Relaxed point defects in Sr2LaGaO5 (Pna21)

Each is one defect in a periodic cell, named by the atoms that it adds and removes. Nearby atoms may have rearranged, and its site needn't be the most stable one. Unless it was free, the lattice is the bulk crystal's, which may come from another functional.

O in place of one La atom (Ga8La7O41Sr16, charge -2, atomic moments summing to 0.8 μB), loosely relaxed in r2SCAN:
72
Lattice="0 6.9254 -6.9307 0 -6.9254 -6.9307 -11.2839 0 0" pbc="T T T"
O -1.769 0.385 -13.15
O -9.534 0.629 -12.868
La -5.608 0.463 -12.595
Sr -0.067 -0.335 -11.626
O -7.191 -0.961 -11.53
O -3.932 -0.407 -11.054
Sr -8.662 1.746 -10.635
Sr -2.884 1.943 -10.514
Ga -8.47 -1.681 -10.369
O -6.064 1.627 -10.405
Ga -2.801 -1.71 -10.339
O -0.493 1.711 -10.212
O -9.64 -0.45 -9.711
O -4.114 -2.805 -9.634
O -4.11 4.18 -9.5
La -0.04 3.826 -9.376
O -7.257 -2.418 -9.175
La -5.612 -0.465 -9.153
La -0.023 -3.159 -9.146
O -1.563 -1.224 -9.053
O -7.267 4.543 -9.094
O -9.526 -4.425 -8.261
O -9.616 2.481 -8.251
Sr -5.653 -3.989 -8.188
Sr -0.025 0.51 -8.208
O -4.043 0.968 -8.152
O -1.822 -4.203 -8.087
Sr -5.678 2.982 -8.136
O -1.622 2.848 -7.668
O -7.221 0.487 -7.616
O -10.469 -1.62 -7.115
Ga -2.811 -5.277 -6.984
Ga -8.485 -5.228 -6.976
Ga -8.484 1.713 -7.01
O -10.928 4.963 -7.024
Sr -2.7 5.139 -6.978
O -5.31 -1.625 -6.878
Ga -2.814 1.617 -6.935
Sr -8.433 5.238 -6.856
Sr -2.747 -1.984 -6.811
Sr -8.054 -1.844 -6.835
O -5.228 5.327 -6.829
O -0.112 -2.448 -6.581
O -1.673 0.366 -6.219
O -7.288 -4.114 -6.091
O -7.304 2.85 -6.143
O -4.012 -4.401 -5.85
O -9.725 1.044 -5.806
O -3.995 2.408 -5.733
La -11.278 3.042 -5.744
La -5.629 0.512 -5.618
Sr -0.016 -0.522 -4.678
Sr -5.659 3.917 -4.707
Sr -5.649 -3.032 -4.643
O -7.217 -0.955 -4.581
O -1.651 4.415 -4.634
O -1.786 -2.65 -4.482
O -9.616 -2.876 -4.171
O -4.028 -0.462 -4.184
O -9.642 4.036 -4.248
Sr -8.581 1.711 -3.565
O -0.362 1.88 -3.595
O -6.048 1.614 -3.487
Ga -8.465 -1.693 -3.389
Ga -2.852 -1.665 -3.402
Sr -2.896 1.786 -3.391
O -9.625 -0.442 -2.714
O -1.59 -0.931 -2.283
La -5.65 -0.521 -2.182
O -4.103 0.885 -1.168
Sr -11.244 0.451 -1.103
O -7.166 0.558 -0.747

O in place of one La atom (Ga8La7O41Sr16, charge -4, atomic moments summing to 0.9 μB), loosely relaxed in r2SCAN:
72
Lattice="0 6.9254 -6.9307 0 -6.9254 -6.9307 -11.2839 0 0" pbc="T T T"
O -1.804 0.409 -13.147
O -9.328 0.431 -12.681
La -5.691 0.524 -12.575
Sr -0.059 -0.311 -11.582
O -7.118 -0.989 -11.539
O -3.982 -0.41 -11.075
Sr -8.649 1.781 -10.619
Sr -2.932 1.894 -10.487
Ga -8.446 -1.625 -10.383
O -6.087 1.627 -10.359
Ga -2.838 -1.708 -10.349
O -0.535 1.738 -10.2
O -9.601 -0.414 -9.677
O -4.162 -2.785 -9.621
O -4.127 4.124 -9.582
La -0.069 3.783 -9.32
O -7.154 -2.204 -9.178
O -1.585 -1.142 -9.142
La -5.597 -0.445 -9.101
O -7.26 4.553 -9.106
La -11.162 -3.082 -8.812
O -8.761 -3.931 -8.456
O -9.586 2.499 -8.274
Sr -5.835 -3.968 -8.195
O -4.001 1.031 -8.179
Sr 0 0.471 -8.132
Sr -5.686 2.997 -8.136
O -1.932 -4.038 -8.006
O -7.221 0.512 -7.577
O -1.624 2.896 -7.604
O -10.384 -4.583 -7.208
O -10.79 -1.642 -7.044
Ga -8.493 1.739 -7.004
O -10.946 4.935 -6.993
Ga -8.607 -5.206 -6.906
Ga -2.845 -5.215 -6.944
Sr -2.677 -1.892 -6.869
Ga -2.826 1.669 -6.909
Sr -2.741 5.15 -6.943
O -5.242 5.343 -6.876
Sr -8.402 -1.881 -6.848
O -5.199 -1.567 -6.813
Sr -8.455 5.234 -6.802
O -1.706 0.455 -6.125
O -7.323 2.876 -6.127
O -7.354 -4.154 -5.947
O -4.064 -4.439 -5.76
O -9.756 1.075 -5.822
O -4.059 2.43 -5.748
La -5.655 0.498 -5.613
La -0.04 3.049 -5.582
Sr -11.258 -0.684 -4.814
Sr -5.691 -2.988 -4.668
Sr -5.663 3.928 -4.695
O -1.786 4.389 -4.697
O -1.782 -2.54 -4.597
O -7.271 -0.933 -4.596
O -9.613 4.094 -4.261
O -9.66 -2.843 -4.122
O -4.059 -0.385 -4.085
Sr -8.624 1.697 -3.615
O -6.117 1.645 -3.48
O -0.321 1.905 -3.473
Ga -8.479 -1.677 -3.368
Ga -2.886 -1.67 -3.447
Sr -2.867 1.879 -3.334
O -9.618 -0.412 -2.694
O -1.668 -1.056 -2.224
La -5.676 -0.472 -2.138
O -4.134 0.967 -1.161
Sr -0.052 0.319 -1.14
O -7.22 0.598 -0.735

O in place of one Ga atom (Ga7La8O41Sr16, charge +1, atomic moments summing to 1.8 μB), loosely relaxed in r2SCAN:
72
Lattice="0 6.9254 -6.9307 0 -6.9254 -6.9307 -11.2839 0 0" pbc="T T T"
O -1.549 0.715 -13.089
La -5.74 0.419 -12.625
O -9.443 1.188 -12.445
O -7.344 -1.021 -11.702
Sr -0.01 -0.453 -11.616
O -4.038 -0.55 -11.228
Ga -2.854 -1.747 -10.455
Sr -2.93 1.708 -10.479
Ga -8.493 -1.736 -10.444
O -6.001 1.518 -10.391
O -0.374 1.888 -10.411
Sr -8.487 1.78 -10.14
O -4.056 -2.899 -9.691
O -4.009 4.015 -9.721
O -9.632 -0.54 -9.635
O -7.289 -2.547 -9.276
O -1.634 -0.964 -9.295
O -7.211 4.374 -9.324
La -0.123 -2.948 -9.169
La -5.63 -0.544 -9.13
La -0.014 3.937 -9.141
Sr -5.603 -4.027 -8.232
Sr -0.009 0.485 -8.186
Sr -5.553 2.949 -8.164
O -3.947 0.827 -8.129
O -9.705 2.548 -8.008
O -9.949 -4.199 -7.949
O -7.318 0.522 -7.725
O -1.66 2.993 -7.704
O -1.724 -3.816 -7.646
Sr -8.338 5.156 -7.102
Ga -2.825 -5.151 -6.997
Sr -8.43 -1.807 -7.044
O -5.336 -1.657 -6.984
Ga -2.819 1.748 -6.959
O -5.176 5.32 -7.002
O -10.933 -1.74 -6.94
Sr -2.748 -1.595 -6.915
Ga -8.462 1.74 -6.864
O -10.875 5.133 -6.907
Sr -2.639 5.296 -6.944
O -8.5 -5.227 -6.439
O -7.229 2.937 -6.263
O -1.566 0.702 -6.1
O -4.18 -4.57 -5.872
O -7.587 -4.341 -5.822
O -4.105 2.407 -5.82
La -0.016 -3.873 -5.711
La -5.728 0.433 -5.683
La -11.248 2.985 -5.681
O -9.604 1.086 -5.59
O -7.298 -1.1 -4.82
Sr -5.673 3.918 -4.757
Sr -5.645 -3.047 -4.693
O -1.643 -2.525 -4.746
Sr -11.243 -0.443 -4.679
O -1.633 4.406 -4.687
O -3.987 -0.57 -4.358
O -9.737 -2.861 -4.191
O -9.733 3.978 -4.157
Sr -2.915 1.748 -3.599
Ga -2.791 -1.753 -3.54
Ga -8.438 -1.713 -3.516
O -6.052 1.51 -3.542
O -0.407 1.901 -3.414
Sr -8.572 1.771 -3.218
O -9.524 -0.545 -2.592
O -1.554 -1.045 -2.362
La -5.482 -0.582 -2.219
O -3.813 0.896 -1.362
Sr -11.277 0.482 -1.278
O -6.875 0.614 -0.922

O in place of one Ga atom (Ga7La8O41Sr16, charge -1), loosely relaxed in r2SCAN:
72
Lattice="0 6.9254 -6.9307 0 -6.9254 -6.9307 -11.2839 0 0" pbc="T T T"
O -1.556 0.701 -13.107
La -5.772 0.443 -12.628
O -9.382 1.146 -12.597
Sr -11.259 -0.414 -11.654
O -7.29 -1.064 -11.624
O -4.051 -0.543 -11.211
Sr -2.924 1.67 -10.478
Ga -8.491 -1.776 -10.413
Ga -2.856 -1.727 -10.446
O -0.387 1.9 -10.413
O -5.996 1.487 -10.298
Sr -8.483 1.772 -10.254
O -4.062 -2.893 -9.682
O -9.63 -0.519 -9.712
O -3.965 3.963 -9.73
O -1.683 -0.897 -9.283
O -7.217 4.401 -9.285
La -0.12 -2.966 -9.202
O -7.334 -2.576 -9.2
La -0.008 3.895 -9.173
La -5.641 -0.549 -9.113
Sr -5.624 -4.051 -8.203
Sr -11.258 0.447 -8.196
Sr -5.553 2.971 -8.177
O -10.145 -4.36 -8.148
O -3.985 0.833 -8.101
O -9.695 2.506 -8.061
O -1.768 -3.789 -7.651
O -7.338 0.464 -7.663
O -1.654 2.989 -7.695
Sr -8.34 5.258 -7.076
Ga -2.825 -5.139 -6.977
Sr -8.372 -1.852 -6.952
O -5.351 -1.694 -6.967
Ga -2.807 1.728 -6.97
O -5.153 5.305 -6.99
Sr -2.665 5.292 -6.951
O -10.844 -1.76 -6.949
Sr -2.767 -1.587 -6.938
Ga -8.464 1.743 -6.878
O -10.858 5.115 -6.909
O -8.641 -4.696 -6.353
O -7.22 2.941 -6.291
O -1.565 0.631 -6.184
O -4.16 -4.577 -5.825
La -11.199 -3.874 -5.819
O -4.057 2.419 -5.811
La -5.715 0.474 -5.669
La -11.263 2.973 -5.659
O -7.399 -4.344 -5.631
O -9.616 1.093 -5.606
O -1.617 -2.518 -4.787
O -7.27 -1.048 -4.755
Sr -5.651 3.908 -4.764
Sr -5.602 -3.011 -4.684
Sr -11.257 -0.451 -4.704
O -1.638 4.469 -4.71
O -3.982 -0.592 -4.366
O -9.709 -2.874 -4.196
O -9.704 3.938 -4.167
Ga -2.784 -1.782 -3.566
O -6.009 1.557 -3.571
Sr -2.975 1.748 -3.576
Ga -8.432 -1.724 -3.499
O -0.531 1.869 -3.537
Sr -8.558 1.759 -3.088
O -9.547 -0.562 -2.611
O -1.573 -1.09 -2.36
La -5.534 -0.537 -2.19
Sr -0.023 0.457 -1.306
O -3.823 0.915 -1.34
O -6.911 0.553 -0.863

O in place of one Ga atom (Ga7La8O41Sr16, charge -3), loosely relaxed in r2SCAN:
72
Lattice="0 6.9254 -6.9307 0 -6.9254 -6.9307 -11.2839 0 0" pbc="T T T"
O -1.764 0.41 -13.117
O -9.869 0.762 -12.792
La -5.714 0.525 -12.651
O -7.368 -0.914 -11.62
Sr -0.144 -0.472 -11.605
O -4.053 -0.472 -11.13
Ga -8.494 -1.838 -10.47
Sr -8.608 1.481 -10.527
Sr -2.877 1.804 -10.478
Ga -2.867 -1.72 -10.434
O -6.097 1.565 -10.436
O -0.328 1.806 -10.436
O -4.064 -2.893 -9.704
O -9.726 -0.765 -9.632
O -3.993 4.016 -9.622
O -7.218 -2.593 -9.356
O -7.18 4.557 -9.298
La -0.051 -2.973 -9.153
O -1.69 -0.993 -9.215
La -5.609 -0.53 -9.137
La -11.266 3.859 -9.128
O -9.545 2.415 -8.318
Sr -5.558 -3.998 -8.187
O -4.051 0.972 -8.222
Sr -5.702 2.992 -8.224
O -9.847 -4.181 -8.092
Sr -11.271 0.423 -8.143
O -7.337 0.379 -7.774
O -1.607 2.81 -7.735
O -1.568 -4.013 -7.591
Sr -8.377 -1.934 -7.095
O -5.233 -1.601 -7.009
Ga -8.479 1.664 -7.01
Ga -2.856 1.661 -6.995
Sr -2.69 5.118 -6.982
Sr -8.596 5.841 -7.016
Ga -2.803 -5.223 -6.94
O -10.934 -1.81 -6.933
O -10.954 4.906 -6.934
O -5.163 5.356 -6.913
Sr -2.662 -1.778 -6.836
O -7.097 -4.154 -6.28
O -7.158 2.638 -6.196
O -1.698 0.516 -6.147
O -9.82 1 -5.932
O -4.052 2.477 -5.856
O -4.075 -4.487 -5.808
La -10.892 -4.003 -5.778
La -5.736 0.5 -5.684
La -11.269 2.916 -5.617
O -8.119 -3.644 -5.32
Sr -5.708 3.921 -4.782
Sr -5.738 -2.983 -4.683
O -1.645 -2.651 -4.688
O -7.347 -0.848 -4.718
Sr -11.276 -0.496 -4.681
O -1.712 4.361 -4.684
O -3.981 -0.605 -4.33
O -9.627 3.799 -4.199
O -9.92 -2.609 -4.079
O -5.874 1.581 -3.556
Sr -3.008 1.777 -3.609
Ga -2.782 -1.791 -3.53
Ga -8.461 -1.643 -3.466
O -0.514 1.844 -3.487
Sr -8.379 1.769 -2.908
O -9.512 -0.436 -2.488
O -1.564 -1.086 -2.329
La -5.498 -0.529 -2.199
O -3.864 0.989 -1.342
Sr -0.077 0.553 -1.233
O -6.92 0.601 -0.942

O in place of one Ga atom (Ga7La8O41Sr16, charge -5), loosely relaxed in r2SCAN:
72
Lattice="0 6.9254 -6.9307 0 -6.9254 -6.9307 -11.2839 0 0" pbc="T T T"
O -1.713 0.364 -13.191
La -5.68 0.546 -12.763
O -9.944 0.955 -12.776
O -7.393 -0.906 -11.714
Sr -0.116 -0.43 -11.62
O -4.05 -0.5 -11.123
Sr -8.496 1.584 -10.786
Ga -8.495 -1.828 -10.541
Ga -2.828 -1.693 -10.43
Sr -2.954 1.765 -10.395
O -0.469 1.869 -10.433
O -6.058 1.517 -10.29
O -9.724 -0.735 -9.743
O -3.978 -2.847 -9.609
O -4.009 4.027 -9.645
O -7.182 -2.571 -9.454
La -11.275 -2.988 -9.155
O -1.632 -0.952 -9.241
La -5.684 -0.528 -9.138
O -7.311 4.527 -9.136
La -11.265 3.867 -9.018
Sr -5.585 -4.065 -8.302
O -9.529 2.343 -8.334
O -9.729 -4.19 -8.207
Sr -5.717 3.008 -8.214
Sr -11.173 0.375 -8.141
O -4.072 0.897 -8.122
O -1.694 2.904 -7.682
O -1.576 -4.015 -7.631
O -7.379 0.244 -7.646
Sr -8.47 5.704 -7.166
Sr -8.298 -2.344 -7.101
O -10.844 -1.838 -7.007
O -5.295 -1.651 -6.96
Sr -2.752 -1.74 -6.955
Ga -8.478 1.608 -7.003
Ga -2.858 1.673 -6.96
Sr -2.739 5.168 -7.017
O -5.202 5.255 -6.981
Ga -2.775 -5.235 -6.915
O -10.861 4.944 -6.871
O -6.659 -4.501 -6.295
O -1.65 0.514 -6.241
O -7.154 2.614 -6.196
O -9.817 1.05 -5.856
O -4.03 2.478 -5.805
O -3.902 -4.538 -5.657
La -11.077 -3.884 -5.673
La -5.725 0.491 -5.674
La -0.004 2.94 -5.613
O -1.774 -2.535 -4.86
O -8.214 -3.138 -4.847
Sr -5.755 -3.048 -4.76
Sr -5.686 3.955 -4.794
O -1.701 4.4 -4.707
Sr -0.081 -0.411 -4.626
O -7.206 -0.61 -4.338
O -3.936 -0.51 -4.32
O -9.622 3.782 -4.225
O -10.376 -2.452 -3.995
Ga -8.519 -1.809 -3.558
Ga -2.798 -1.778 -3.561
O -5.752 1.706 -3.587
Sr -3.056 1.793 -3.517
O -0.555 1.87 -3.499
Sr -8.338 1.593 -3.104
O -9.538 -0.517 -2.513
O -1.578 -1.087 -2.335
La -5.572 -0.593 -2.302
O -7.024 0.516 -1.162
Sr -11.228 0.574 -1.17
O -3.926 0.943 -1.238

O in place of one Ga atom (Ga7La8O41Sr16, charge -2, atomic moments summing to 0.9 μB), loosely relaxed in r2SCAN:
72
Lattice="0 6.9254 -6.9307 0 -6.9254 -6.9307 -11.2839 0 0" pbc="T T T"
O -1.724 0.467 -13.094
O -9.828 0.798 -12.745
La -5.676 0.502 -12.605
O -7.359 -0.916 -11.606
Sr -0.123 -0.476 -11.593
O -4.039 -0.471 -11.114
Ga -8.49 -1.824 -10.456
Sr -8.635 1.473 -10.461
O -6.11 1.604 -10.46
Sr -2.855 1.788 -10.452
Ga -2.854 -1.732 -10.446
O -0.32 1.808 -10.414
O -4.046 -2.931 -9.756
O -9.703 -0.754 -9.574
O -3.996 4.017 -9.607
O -7.227 -2.602 -9.346
La -0.069 -2.973 -9.152
O -1.692 -0.978 -9.228
La -5.614 -0.536 -9.137
La -11.257 3.867 -9.125
O -9.568 2.43 -8.273
Sr -5.518 -3.995 -8.228
O -4.052 0.957 -8.214
Sr -5.708 2.984 -8.216
O -9.864 -4.18 -8.074
Sr -0.02 0.44 -8.128
O -7.341 0.397 -7.793
O -1.624 2.821 -7.739
O -1.598 -3.987 -7.597
Sr -8.478 -1.86 -7.142
O -5.217 -1.633 -7.026
Ga -8.48 1.667 -6.992
Ga -2.868 1.671 -6.985
Sr -2.653 5.146 -6.989
Sr -8.582 5.845 -6.996
Ga -2.805 -5.212 -6.941
O -10.995 -1.796 -6.903
O -10.947 4.959 -6.943
O -5.155 5.359 -6.907
Sr -2.639 -1.752 -6.84
O -7.118 -4.131 -6.38
O -7.163 2.639 -6.18
O -1.704 0.544 -6.112
O -9.801 0.974 -5.912
O -4.09 -4.496 -5.813
La -10.991 -4.002 -5.777
O -4.082 2.44 -5.837
La -5.757 0.469 -5.681
La -11.26 2.922 -5.643
O -8.131 -3.813 -5.501
O -7.369 -1.011 -4.846
Sr -5.71 3.917 -4.787
Sr -5.66 -2.98 -4.664
O -1.651 -2.668 -4.67
Sr -11.265 -0.498 -4.667
O -1.698 4.37 -4.707
O -4.013 -0.637 -4.318
O -9.645 3.85 -4.217
O -9.856 -2.685 -4.097
Sr -2.96 1.735 -3.635
Ga -2.783 -1.794 -3.513
Ga -8.452 -1.639 -3.479
O -5.94 1.521 -3.548
O -0.481 1.851 -3.495
Sr -8.417 1.827 -2.919
O -9.487 -0.422 -2.523
O -7.17 -2.334 -2.356
O -1.55 -1.063 -2.347
La -5.51 -0.508 -2.17
O -3.839 0.969 -1.347
Sr -0.051 0.554 -1.234
O -6.92 0.682 -0.837

O in place of one Ga atom (Ga7La8O41Sr16, charge -4, atomic moments summing to 0.9 μB), loosely relaxed in r2SCAN:
72
Lattice="0 6.9254 -6.9307 0 -6.9254 -6.9307 -11.2839 0 0" pbc="T T T"
O -1.726 0.395 -13.165
O -9.934 0.89 -12.812
La -5.7 0.527 -12.718
O -7.396 -0.895 -11.691
Sr -0.126 -0.454 -11.626
O -4.072 -0.511 -11.148
Sr -8.518 1.526 -10.758
Ga -8.5 -1.839 -10.528
O -0.424 1.869 -10.461
Ga -2.848 -1.702 -10.441
Sr -2.935 1.756 -10.411
O -6.054 1.513 -10.324
O -9.736 -0.757 -9.721
O -4.011 -2.842 -9.609
O -4.001 4.032 -9.637
O -7.197 -2.586 -9.434
O -1.654 -0.928 -9.267
La -0.013 -2.985 -9.164
La -5.672 -0.542 -9.13
La -11.24 3.871 -9.058
O -7.298 4.54 -9.134
O -9.529 2.344 -8.338
O -9.762 -4.175 -8.172
Sr -5.603 -4.053 -8.246
Sr -5.714 3.01 -8.219
Sr -11.191 0.384 -8.149
O -4.067 0.904 -8.134
O -7.373 0.243 -7.663
O -1.661 2.874 -7.722
O -1.592 -4.012 -7.631
Sr -8.378 -2.255 -7.137
Sr -8.521 5.792 -7.134
O -10.901 -1.828 -6.998
Ga -8.472 1.606 -7.01
Ga -2.848 1.675 -6.972
Sr -2.721 5.155 -7.008
O -5.192 5.304 -6.956
Ga -2.794 -5.233 -6.928
O -5.273 -1.657 -6.947
Sr -2.71 -1.73 -6.946
O -10.888 4.921 -6.898
O -6.894 -4.4 -6.207
O -1.647 0.524 -6.219
O -7.136 2.584 -6.19
O -9.801 1.027 -5.866
O -4.029 2.487 -5.823
O -3.987 -4.542 -5.709
La -11.06 -3.942 -5.715
La -5.715 0.505 -5.679
La -0.004 2.914 -5.622
O -8.182 -3.236 -4.919
Sr -5.687 -2.993 -4.75
O -1.729 -2.567 -4.818
Sr -5.692 3.946 -4.786
O -1.709 4.371 -4.698
Sr -0.046 -0.445 -4.649
O -7.197 -0.642 -4.352
O -3.943 -0.528 -4.313
O -9.621 3.775 -4.226
O -10.198 -2.479 -4.065
Ga -2.783 -1.775 -3.552
O -5.768 1.697 -3.56
Ga -8.475 -1.787 -3.532
Sr -3.049 1.801 -3.53
O -0.534 1.859 -3.496
Sr -8.349 1.636 -3.085
O -9.522 -0.511 -2.499
O -1.552 -1.095 -2.338
La -5.57 -0.557 -2.275
O -3.913 0.949 -1.268
Sr -11.262 0.569 -1.206
O -6.957 0.605 -1.047

Sr in place of one O atom (Ga8La8O39Sr17, charge +2), loosely relaxed in r2SCAN:
72
Lattice="0 6.9254 -6.9307 0 -6.9254 -6.9307 -11.2839 0 0" pbc="T T T"
O -1.562 0.662 -13.005
La -5.741 0.41 -12.582
O -9.333 1.405 -12.385
Sr -11.237 -0.516 -11.715
O -7.399 -0.959 -11.513
O -4.064 -0.514 -11.172
Ga -2.821 -1.741 -10.521
Sr -2.783 1.726 -10.498
Ga -8.461 -1.959 -10.399
O -6.264 1.606 -10.432
O -0.226 1.821 -10.35
Sr -8.725 1.001 -9.928
O -3.987 -2.933 -9.753
O -4.095 4.228 -9.547
O -9.731 -1.004 -9.387
O -7.19 -2.629 -9.281
O -1.621 -0.99 -9.34
La -0.078 -3.002 -9.155
O -7.433 4.582 -9.218
La -5.539 -0.561 -9.104
La -11.194 3.935 -9.083
Sr -5.513 -4.052 -8.298
O -3.986 1.036 -8.31
Sr -5.694 2.986 -8.249
O -9.744 -4.351 -8.065
Sr -0.125 0.452 -8.15
O -9.677 2.425 -8.044
O -7.359 0.459 -7.765
O -1.654 2.997 -7.761
O -1.657 -4 -7.694
Sr -8.617 -1.661 -7.106
O -5.05 -1.531 -7.056
Ga -2.808 -5.256 -6.993
Ga -8.262 -4.897 -6.981
Sr -2.518 -1.64 -6.994
Ga -2.868 1.783 -7.035
O -10.821 5.125 -6.996
Sr -2.738 5.26 -7.029
O -11.144 -1.847 -6.892
Sr -8.331 5.171 -6.916
O -5.337 5.333 -6.906
Ga -8.475 1.691 -6.849
O -1.636 0.695 -6.183
O -7.205 2.79 -6.15
O -4.169 -4.658 -5.904
O -4.11 2.414 -5.838
La -5.698 0.541 -5.668
O -9.625 0.917 -5.666
La -0.055 2.925 -5.684
La -0.004 -3.952 -5.644
Sr -5.036 -2.718 -4.98
O -7.215 -1.256 -4.817
Sr -5.63 3.947 -4.757
O -1.651 4.459 -4.822
O -1.889 -2.761 -4.68
Sr -0.055 -0.433 -4.661
Sr -7.76 -3.737 -4.407
O -3.95 -0.532 -4.329
O -9.69 3.931 -4.338
O -9.819 -2.55 -4.228
Sr -2.936 1.73 -3.594
Ga -8.511 -1.353 -3.468
O -6.039 1.445 -3.527
O -0.47 1.941 -3.535
Ga -2.776 -1.705 -3.443
Sr -8.547 1.847 -3.391
O -9.622 -0.213 -2.706
O -1.459 -1.027 -2.397
La -5.61 -0.552 -2.175
Sr -0.018 0.544 -1.269
O -3.84 0.771 -1.315
O -7.249 0.554 -0.773

Sr in place of one O atom (Ga8La8O39Sr17, charge +4), loosely relaxed in r2SCAN:
72
Lattice="0 6.9254 -6.9307 0 -6.9254 -6.9307 -11.2839 0 0" pbc="T T T"
O -1.634 0.689 -12.897
La -5.644 0.456 -12.536
Sr -11.218 -0.531 -11.651
O -7.099 -0.948 -11.192
O -4.022 -0.396 -10.954
O -0.207 1.847 -10.357
Ga -2.776 -1.653 -10.329
Sr -2.809 1.769 -10.345
Ga -8.414 -1.783 -10.185
Sr -8.632 1.649 -10.154
O -4.002 4.008 -9.616
O -4.026 -2.755 -9.502
O -9.653 -0.643 -9.428
La -11.176 -3.015 -9.084
O -1.516 -1.069 -9.128
O -7.136 4.52 -9.104
La -5.563 -0.662 -8.966
La -11.25 4.032 -9.034
O -7.407 -2.528 -8.804
O -9.557 -4.711 -8.544
Sr -5.537 -4.035 -8.21
Sr -0.065 0.586 -8.208
O -4.035 0.953 -8.181
O -7.207 0.881 -7.999
O -9.58 2.811 -7.981
Sr -5.54 3.086 -7.987
O -7.042 -6.094 -7.652
O -1.603 -4.022 -7.664
O -1.598 2.833 -7.74
Sr -2.746 -1.744 -6.959
Sr -8.497 -1.044 -7.005
Ga -2.81 1.65 -6.97
Ga -8.404 1.882 -6.963
Ga -2.852 -5.171 -6.853
O -10.504 -2.361 -6.905
O -5.342 -1.573 -6.867
O -11.101 5.016 -6.873
Sr -2.648 5.226 -6.898
O -5.216 5.329 -6.855
Sr -8.501 4.932 -6.604
Sr -8.422 -3.965 -6.459
O -9.628 -6.201 -6.236
O -1.616 0.47 -6.206
O -9.644 0.914 -5.947
O -7.219 2.811 -5.923
O -3.98 2.44 -5.781
O -4.109 -4.454 -5.737
La -5.579 0.567 -5.566
La -0.123 2.956 -5.625
La -0.191 -4.031 -5.525
O -6.917 -4.712 -4.807
Sr -5.52 -2.816 -4.683
O -1.681 -2.53 -4.722
Sr -0.036 -0.443 -4.651
Sr -5.481 3.992 -4.678
O -7.355 -0.829 -4.615
O -1.71 4.423 -4.64
O -9.571 4.09 -4.311
O -4.019 -0.53 -4.197
O -9.609 -2.909 -4.134
Sr -8.401 1.818 -3.788
O -0.448 1.846 -3.556
Ga -2.821 -1.753 -3.482
O -5.863 1.636 -3.458
Sr -2.941 1.823 -3.455
Ga -8.365 -1.773 -3.368
O -1.565 -1.048 -2.359
O -9.454 -0.589 -2.307
La -5.539 -0.518 -2.114
Sr -0.336 0.587 -1.244
O -3.872 0.874 -1.179
Ga -8.835 0.635 -1.007

Sr in place of one O atom (Ga8La8O39Sr17, charge -2), loosely relaxed in r2SCAN:
72
Lattice="0 6.9254 -6.9307 0 -6.9254 -6.9307 -11.2839 0 0" pbc="T T T"
La -5.7 0.374 -12.537
O -9.472 1.17 -12.447
Sr -0.023 -0.305 -11.539
O -7.19 -1.129 -11.402
O -3.976 -0.716 -11.377
O -0.734 1.904 -10.606
Ga -2.746 -1.827 -10.521
O -5.858 1.314 -10.398
Sr -3.113 1.606 -10.374
Sr -8.316 2.031 -10.393
Ga -8.452 -1.877 -10.276
O -6.918 3.989 -9.767
O -3.954 -2.864 -9.564
O -9.796 -0.863 -9.569
O -3.913 3.854 -9.594
O -1.609 -1.005 -9.324
La -0.095 3.819 -9.305
La -11.224 -2.878 -9.142
La -5.655 -0.655 -9.059
O -7.303 -2.567 -9.016
O -10.017 2.232 -8.652
Sr -5.617 2.839 -8.185
Sr -0.024 0.405 -8.138
O -3.96 0.841 -8.075
Sr -5.617 -3.967 -8.023
O -9.886 -4.501 -7.904
O -1.769 -3.935 -7.688
O -7.185 0.351 -7.661
O -7.247 -6.083 -7.564
O -1.627 2.993 -7.604
Ga -8.476 1.838 -7.251
Sr -2.694 -1.641 -7.056
O -10.993 -1.92 -6.99
O -5.56 5.201 -6.966
Sr -2.751 5.273 -6.977
Ga -2.86 -5.211 -6.861
O -5.146 -1.637 -6.922
Ga -2.8 1.734 -6.93
Ga -8.44 -4.825 -6.774
Sr -8.463 -1.535 -6.648
Sr -7.956 4.499 -6.482
O -1.478 -6.291 -6.299
O -1.624 0.554 -6.18
O -9.711 0.861 -6.077
O -7.28 -3.718 -6.021
O -4.132 -4.611 -5.714
La -0.087 -3.981 -5.72
La -5.663 0.483 -5.675
O -3.972 2.442 -5.711
O -6.932 2.437 -5.639
La -0.031 2.882 -5.643
O -1.529 4.635 -4.889
O -1.737 -2.465 -4.827
Sr -11.279 -0.582 -4.833
Sr -5.503 -2.882 -4.718
Sr -5.49 3.872 -4.561
O -7.313 -0.721 -4.442
O -9.739 -2.706 -4.27
O -9.525 3.776 -4.211
O -4.129 -0.635 -4.133
Sr -8.354 1.585 -3.757
O -0.857 2.255 -3.595
Ga -2.865 -1.836 -3.515
Sr -3.25 1.67 -3.441
O -5.763 1.579 -3.218
Ga -8.442 -1.746 -3.077
O -10.074 0.076 -2.936
O -1.698 -1.1 -2.323
La -5.776 -0.547 -2.178
Sr -0.657 0.866 -1.732
O -3.946 0.707 -1.058
Sr -9.469 -0.212 -0.756
